Relaxed structures from a DFT study of CHF3 adsorbed on bare C54-TiSi2(001)

They can include metastable forms and reference structures, such as a clean host or a free molecule. Learned potentials proposed many of the starting structures, and made any amorphous part.

A slab (1 C, 3 F, 1 H, 64 Si and 32 Ti atoms), relaxed in r2SCAN+rVV10 with the first 48 atoms held:
101
Lattice="12.5473 0 0 -1.763 12.492 0 0 0 23" pbc="T T F"
Si 4.962 0.254 5
Ti 2.242 0.781 5
Si 12.07 1.307 5
Si 9.447 1.816 5
Ti 6.727 2.342 5
Si 4.008 2.869 5
Si 1.384 3.377 5
Ti 11.212 3.904 5
Si 8.493 4.43 5
Si 5.869 4.939 5
Ti 3.15 5.465 5
Si 0.43 5.992 5
Si 10.354 6.5 5
Ti 7.635 7.027 5
Si 4.915 7.553 5
Si 2.292 8.062 5
Ti -0.428 8.588 5
Si 9.4 9.115 5
Si 6.776 9.623 5
Ti 4.057 10.15 5
Si 1.337 10.676 5
Si -1.286 11.184 5
Ti 8.542 11.711 5
Si 5.822 12.238 5
Ti 0 0 7.127
Si 9.828 0.527 7.127
Si 7.204 1.035 7.127
Ti 4.485 1.562 7.127
Si 1.765 2.088 7.127
Si 11.689 2.596 7.127
Ti 8.97 3.123 7.127
Si 6.25 3.65 7.127
Si 3.627 4.158 7.127
Ti 0.907 4.684 7.127
Si 10.735 5.211 7.127
Si 8.112 5.719 7.127
Ti 5.392 6.246 7.127
Si 2.673 6.773 7.127
Si 0.049 7.281 7.127
Ti 9.877 7.808 7.127
Si 7.157 8.334 7.127
Si 4.534 8.842 7.127
Ti 1.815 9.369 7.127
Si -0.905 9.896 7.127
Si 9.019 10.404 7.127
Ti 6.299 10.931 7.127
Si 3.58 11.457 7.127
Si 0.956 11.965 7.127
Ti 6.276 0.001 9.247
Ti 2.697 3.122 9.247
Ti -0.88 6.245 9.246
Ti 8.087 9.368 9.246
Si 3.537 0.579 9.291
Si 0.906 1.079 9.274
Si 8.065 2.054 9.261
Si 5.431 2.543 9.288
Si -0.032 3.693 9.313
Si 9.882 4.194 9.257
Ti 7.181 4.686 9.348
Si 4.483 5.181 9.26
Si 1.851 5.667 9.291
Si 8.933 6.825 9.291
Si 6.299 7.319 9.261
Ti 3.603 7.809 9.349
Si 0.906 8.3 9.264
Si 10.823 8.789 9.289
Si 5.353 9.948 9.29
Si 2.722 10.44 9.262
Ti 0.026 10.93 9.343
Si 9.883 11.419 9.259
Si 7.244 11.912 9.29
Ti 10.757 1.562 9.351
Si 11.267 0.019 11.383
Ti 8.598 0.732 11.387
Si 10.219 3.087 11.377
Si 7.707 3.161 11.395
Ti 5.043 3.867 11.382
Ti 9.336 5.512 11.391
Si 6.655 6.214 11.393
Si 4.141 6.291 11.395
Ti 1.443 6.978 11.391
Ti 5.758 8.64 11.39
Si 3.07 9.332 11.394
Si 0.556 9.416 11.395
Ti 10.414 10.097 11.392
Ti 2.177 11.758 11.393
Si -0.52 12.424 11.385
Si 5.85 1.178 11.469
Si 3.155 1.948 11.46
Ti 0.387 2.388 11.455
Si 2.303 4.318 11.457
Si -0.478 5.079 11.472
Si 11.239 7.44 11.459
Si 8.506 8.184 11.466
Si 7.672 10.544 11.47
Si 4.92 11.312 11.469
F 0.204 2.357 13.734
H 2.054 2.992 14.225
C 1.094 2.799 14.707
F 0.563 3.886 15.242
F 1.156 1.841 15.618

A slab (1 C, 3 F, 1 H, 64 Si and 32 Ti atoms), relaxed in r2SCAN+rVV10 with the first 48 atoms held:
101
Lattice="12.5473 0 0 -1.763 12.492 0 0 0 23" pbc="T T F"
Si 4.962 0.254 5
Ti 2.242 0.781 5
Si 12.07 1.307 5
Si 9.447 1.816 5
Ti 6.727 2.342 5
Si 4.008 2.869 5
Si 1.384 3.377 5
Ti 11.212 3.904 5
Si 8.493 4.43 5
Si 5.869 4.939 5
Ti 3.15 5.465 5
Si 0.43 5.992 5
Si 10.354 6.5 5
Ti 7.635 7.027 5
Si 4.915 7.553 5
Si 2.292 8.062 5
Ti -0.428 8.588 5
Si 9.4 9.115 5
Si 6.776 9.623 5
Ti 4.057 10.15 5
Si 1.337 10.676 5
Si -1.286 11.184 5
Ti 8.542 11.711 5
Si 5.822 12.238 5
Ti 0 0 7.127
Si 9.828 0.527 7.127
Si 7.204 1.035 7.127
Ti 4.485 1.562 7.127
Si 1.765 2.088 7.127
Si 11.689 2.596 7.127
Ti 8.97 3.123 7.127
Si 6.25 3.65 7.127
Si 3.627 4.158 7.127
Ti 0.907 4.684 7.127
Si 10.735 5.211 7.127
Si 8.112 5.719 7.127
Ti 5.392 6.246 7.127
Si 2.673 6.773 7.127
Si 0.049 7.281 7.127
Ti 9.877 7.808 7.127
Si 7.157 8.334 7.127
Si 4.534 8.842 7.127
Ti 1.815 9.369 7.127
Si -0.905 9.896 7.127
Si 9.019 10.404 7.127
Ti 6.299 10.931 7.127
Si 3.58 11.457 7.127
Si 0.956 11.965 7.127
Ti 6.272 -0.001 9.246
Ti 2.698 3.124 9.246
Ti -0.88 6.245 9.246
Ti 8.091 9.368 9.248
Si 3.538 0.579 9.291
Si 0.908 1.071 9.262
Ti 10.758 1.562 9.344
Si 8.069 2.05 9.258
Si 5.429 2.543 9.29
Si -0.039 3.701 9.289
Si 9.875 4.204 9.272
Si 4.487 5.176 9.261
Si 1.852 5.666 9.288
Si 8.937 6.816 9.314
Si 6.305 7.317 9.257
Ti 3.603 7.808 9.349
Si 0.907 8.304 9.26
Si 10.823 8.788 9.295
Si 5.356 9.948 9.291
Si 2.721 10.442 9.261
Ti 0.025 10.932 9.347
Si 9.876 11.423 9.263
Si 7.244 11.912 9.288
Ti 7.179 4.685 9.351
Si 11.292 0.048 11.395
Ti 8.601 0.728 11.391
Ti 0.364 2.39 11.393
Si 7.69 3.141 11.383
Si 10.213 3.06 11.384
Ti 5.018 3.853 11.386
Si 6.635 6.209 11.375
Si 4.125 6.281 11.395
Ti 1.467 6.989 11.385
Ti 5.753 8.633 11.391
Si 3.074 9.335 11.393
Si 0.56 9.414 11.395
Ti 10.414 10.104 11.388
Ti 2.181 11.763 11.391
Si -0.506 12.454 11.394
Si 5.859 1.174 11.471
Si 3.101 1.944 11.469
Si 2.271 4.304 11.466
Si -0.416 5.059 11.451
Ti 9.361 5.513 11.453
Si 11.286 7.431 11.464
Si 8.485 8.21 11.479
Si 7.657 10.567 11.459
Si 4.928 11.306 11.467
F 9.171 5.443 13.729
H 9.876 7.285 14.157
C 9.424 6.435 14.67
F 8.26 6.734 15.226
F 10.223 5.897 15.577

A slab (1 C, 3 F, 1 H, 64 Si and 32 Ti atoms), relaxed in rev-vdW-DF2 with the first 48 atoms held:
101
Lattice="12.6175 0 0 -1.7729 12.5619 0 0 0 23.1288" pbc="T T F"
Si 4.99 0.255 5.028
Ti 2.255 0.785 5.028
Si 12.138 1.314 5.028
Si 9.5 1.826 5.028
Ti 6.765 2.355 5.028
Si 4.03 2.885 5.028
Si 1.392 3.396 5.028
Ti 11.275 3.926 5.028
Si 8.541 4.455 5.028
Si 5.902 4.967 5.028
Ti 3.168 5.496 5.028
Si 0.432 6.026 5.028
Si 10.412 6.536 5.028
Ti 7.678 7.066 5.028
Si 4.942 7.595 5.028
Si 2.305 8.107 5.028
Ti -0.43 8.636 5.028
Si 9.453 9.166 5.028
Si 6.814 9.677 5.028
Ti 4.08 10.207 5.028
Si 1.344 10.736 5.028
Si -1.293 11.247 5.028
Ti 8.59 11.777 5.028
Si 5.855 12.306 5.028
Ti 0 0 7.167
Si 9.883 0.53 7.167
Si 7.244 1.041 7.167
Ti 4.51 1.571 7.167
Si 1.775 2.1 7.167
Si 11.755 2.611 7.167
Ti 9.02 3.141 7.167
Si 6.285 3.67 7.167
Si 3.647 4.181 7.167
Ti 0.912 4.71 7.167
Si 10.795 5.24 7.167
Si 8.157 5.751 7.167
Ti 5.422 6.281 7.167
Si 2.688 6.811 7.167
Si 0.049 7.322 7.167
Ti 9.932 7.852 7.167
Si 7.197 8.381 7.167
Si 4.559 8.892 7.167
Ti 1.825 9.421 7.167
Si -0.91 9.951 7.167
Si 9.069 10.462 7.167
Ti 6.334 10.992 7.167
Si 3.6 11.521 7.167
Si 0.961 12.032 7.167
Ti 6.307 -0.001 9.299
Si 3.565 0.579 9.34
Si 0.909 1.071 9.315
Si 8.118 2.068 9.311
Si 5.453 2.561 9.339
Ti 2.714 3.141 9.298
Si -0.033 3.717 9.338
Si 9.927 4.221 9.326
Si 4.516 5.212 9.313
Si 1.855 5.7 9.337
Ti -0.885 6.279 9.298
Si 6.335 7.353 9.309
Si 0.916 8.357 9.313
Si 10.875 8.841 9.344
Ti 8.135 9.421 9.3
Si 5.392 10.001 9.34
Si 2.733 10.493 9.314
Si 9.935 11.494 9.315
Si 7.278 11.982 9.337
Ti 10.819 1.571 9.388
Ti 7.22 4.711 9.395
Si 8.994 6.853 9.364
Ti 3.622 7.852 9.393
Ti 0.025 10.993 9.391
Ti 8.64 0.738 11.444
Ti 0.377 2.397 11.447
Si 7.729 3.177 11.448
Ti 5.04 3.884 11.439
Si 6.681 6.228 11.441
Ti 1.462 7.033 11.437
Ti 5.795 8.676 11.444
Ti 10.464 10.17 11.443
Ti 2.2 11.82 11.445
Si 11.347 0.069 11.46
Si 5.869 1.193 11.531
Si 3.139 1.945 11.531
Si 10.282 3.059 11.451
Si 2.273 4.338 11.529
Si -0.41 5.074 11.513
Ti 9.419 5.536 11.503
Si 4.143 6.337 11.46
Si 11.325 7.482 11.523
Si 8.55 8.251 11.541
Si 3.098 9.368 11.459
Si 0.553 9.484 11.461
Si 7.687 10.634 11.523
Si 4.97 11.36 11.528
Si -0.502 12.503 11.46
F 9.233 5.466 13.828
H 9.999 7.309 14.217
C 9.541 6.469 14.758
F 8.395 6.803 15.355
F 10.367 5.919 15.651

A slab (1 C, 3 F, 1 H, 64 Si and 32 Ti atoms), relaxed in vdW-DF2 with the first 48 atoms held:
101
Lattice="12.8861 0 0 -1.8106 12.8293 0 0 0 23.621" pbc="T T F"
Si 5.096 0.261 5.135
Ti 2.303 0.802 5.135
Si 12.396 1.342 5.135
Si 9.702 1.865 5.135
Ti 6.909 2.405 5.135
Si 4.116 2.946 5.135
Si 1.421 3.468 5.135
Ti 11.515 4.009 5.135
Si 8.722 4.55 5.135
Si 6.028 5.072 5.135
Ti 3.235 5.613 5.135
Si 0.442 6.154 5.135
Si 10.634 6.676 5.135
Ti 7.841 7.217 5.135
Si 5.048 7.757 5.135
Si 2.354 8.28 5.135
Ti -0.44 8.82 5.135
Si 9.654 9.361 5.135
Si 6.959 9.883 5.135
Ti 4.166 10.424 5.135
Si 1.373 10.964 5.135
Si -1.321 11.486 5.135
Ti 8.773 12.027 5.135
Si 5.979 12.568 5.135
Ti 0 0 7.319
Si 10.093 0.541 7.319
Si 7.399 1.063 7.319
Ti 4.606 1.604 7.319
Si 1.813 2.144 7.319
Si 12.005 2.666 7.319
Ti 9.212 3.207 7.319
Si 6.419 3.749 7.319
Si 3.725 4.27 7.319
Ti 0.931 4.811 7.319
Si 11.025 5.352 7.319
Si 8.331 5.873 7.319
Ti 5.538 6.415 7.319
Si 2.745 6.956 7.319
Si 0.05 7.478 7.319
Ti 10.144 8.019 7.319
Si 7.35 8.559 7.319
Si 4.656 9.081 7.319
Ti 1.864 9.622 7.319
Si -0.929 10.163 7.319
Si 9.262 10.685 7.319
Ti 6.469 11.226 7.319
Si 3.677 11.766 7.319
Si 0.982 12.288 7.319
Si 0.857 1.118 9.432
Si 6.376 7.535 9.425
Si 3.766 0.513 9.501
Si 8.389 2.095 9.458
Si 5.418 2.709 9.479
Si -0.07 3.847 9.471
Ti 7.351 4.827 9.522
Si 4.576 5.399 9.532
Si 1.951 5.81 9.516
Si 9.336 6.915 9.52
Si 1.037 8.513 9.455
Si 10.953 9.119 9.481
Si 5.47 10.26 9.474
Si 2.764 10.638 9.545
Ti 0.002 11.243 9.524
Si 10.11 11.81 9.525
Si 7.488 12.225 9.519
Ti 6.434 0.039 9.575
Ti 11.08 1.586 9.569
Ti 2.752 3.181 9.583
Si 10.118 4.224 9.556
Ti -0.902 6.452 9.574
Ti 3.721 8.011 9.585
Ti 8.289 9.585 9.589
Si 7.071 2.743 11.38
Si 7.651 6.903 11.381
Si -0.279 9.152 11.378
Si 2.057 0.438 11.457
Ti 8.78 0.75 11.622
Ti 0.378 2.491 11.563
Ti 4.835 3.939 11.637
Ti 1.441 7.169 11.616
Ti 5.918 8.901 11.569
Ti 10.381 10.365 11.634
Ti 2.492 12.052 11.633
Si 12.29 0.105 11.746
Si 10.305 2.962 11.684
Si -0.322 4.976 11.696
Ti 9.823 5.571 11.703
Si 4.929 6.515 11.749
Si 2.917 9.444 11.718
Si 5.2 11.374 11.696
Si 2.145 4.675 11.772
Si 7.675 11.1 11.777
Si 6.291 0.672 12.505
Si 2.84 2.541 12.549
Si 11.823 7.09 12.487
Si 8.376 8.984 12.55
F 9.261 5.194 14.039
H 9.215 7.101 14.786
C 8.906 6.098 15.073
F 7.567 6.003 15.232
F 9.527 5.668 16.192

A slab (1 C, 3 F, 1 H, 64 Si and 32 Ti atoms), relaxed in optB88-vdW with the first 48 atoms held:
101
Lattice="12.6778 0 0 -1.7814 12.6219 0 0 0 23.2392" pbc="T T F"
Si 5.014 0.257 5.052
Ti 2.265 0.789 5.052
Si 12.195 1.321 5.052
Si 9.545 1.835 5.052
Ti 6.797 2.366 5.052
Si 4.05 2.899 5.052
Si 1.398 3.412 5.052
Ti 11.329 3.945 5.052
Si 8.581 4.476 5.052
Si 5.93 4.99 5.052
Ti 3.183 5.522 5.052
Si 0.434 6.054 5.052
Si 10.462 6.568 5.052
Ti 7.714 7.1 5.052
Si 4.966 7.632 5.052
Si 2.316 8.146 5.052
Ti -0.433 8.677 5.052
Si 9.498 9.21 5.052
Si 6.847 9.723 5.052
Ti 4.099 10.256 5.052
Si 1.351 10.787 5.052
Si -1.299 11.3 5.052
Ti 8.631 11.833 5.052
Si 5.883 12.365 5.052
Ti 0 0 7.201
Si 9.93 0.532 7.201
Si 7.279 1.046 7.201
Ti 4.532 1.578 7.201
Si 1.783 2.11 7.201
Si 11.811 2.623 7.201
Ti 9.063 3.156 7.201
Si 6.315 3.688 7.201
Si 3.665 4.201 7.201
Ti 0.916 4.733 7.201
Si 10.847 5.265 7.201
Si 8.196 5.779 7.201
Ti 5.448 6.311 7.201
Si 2.701 6.843 7.201
Si 0.049 7.357 7.201
Ti 9.98 7.889 7.201
Si 7.231 8.421 7.201
Si 4.581 8.934 7.201
Ti 1.834 9.466 7.201
Si -0.914 9.999 7.201
Si 9.113 10.512 7.201
Ti 6.364 11.045 7.201
Si 3.617 11.576 7.201
Si 0.966 12.089 7.201
Si 8.163 2.081 9.349
Ti 2.727 3.159 9.335
Ti -0.89 6.306 9.334
Si 6.361 7.385 9.347
Ti 8.175 9.469 9.338
Ti 4.555 12.617 9.335
Si 3.584 0.588 9.384
Si 0.908 1.075 9.352
Ti 10.87 1.578 9.447
Si 5.475 2.567 9.385
Si -0.038 3.746 9.37
Si 9.969 4.247 9.368
Ti 7.255 4.733 9.437
Si 4.543 5.232 9.356
Si 1.868 5.719 9.366
Si 9.039 6.891 9.412
Si 0.926 8.4 9.351
Si 10.927 8.875 9.39
Si 5.415 10.056 9.37
Si 2.74 10.549 9.357
Ti 0.025 11.046 9.434
Si 9.988 11.544 9.358
Si 7.316 12.03 9.367
Ti 3.64 7.89 9.45
Si 11.453 0.044 11.516
Ti 8.71 0.74 11.464
Ti 0.345 2.411 11.468
Si 10.274 3.095 11.503
Si 7.725 3.152 11.501
Ti 5.056 3.884 11.475
Ti 9.471 5.577 11.54
Si 4.21 6.344 11.516
Si 6.743 6.289 11.487
Ti 1.503 7.066 11.458
Ti 5.793 8.716 11.466
Si 3.065 9.439 11.515
Si 0.527 9.493 11.512
Ti 10.51 10.201 11.478
Ti 2.218 11.898 11.48
Si -0.47 12.605 11.509
Si 5.966 1.113 11.635
Si 3.088 2.039 11.634
Si 2.252 4.375 11.576
Si -0.383 5.093 11.566
Si 11.437 7.446 11.618
Si 8.531 8.375 11.642
Si 7.692 10.708 11.569
Si 5.023 11.395 11.575
F 9.252 5.504 13.863
H 9.896 7.391 14.262
C 9.495 6.524 14.798
F 8.328 6.781 15.396
F 10.354 6.025 15.69

The free adsorbate (1 C, 3 F and 1 H atoms), relaxed in optB88-vdW:
5
pbc="F F F"
C 0.047 -0.035 -0.028
H 0.833 -0.622 -0.514
F 0.424 1.257 0.089
F -0.21 -0.518 1.206
F -1.093 -0.082 -0.751
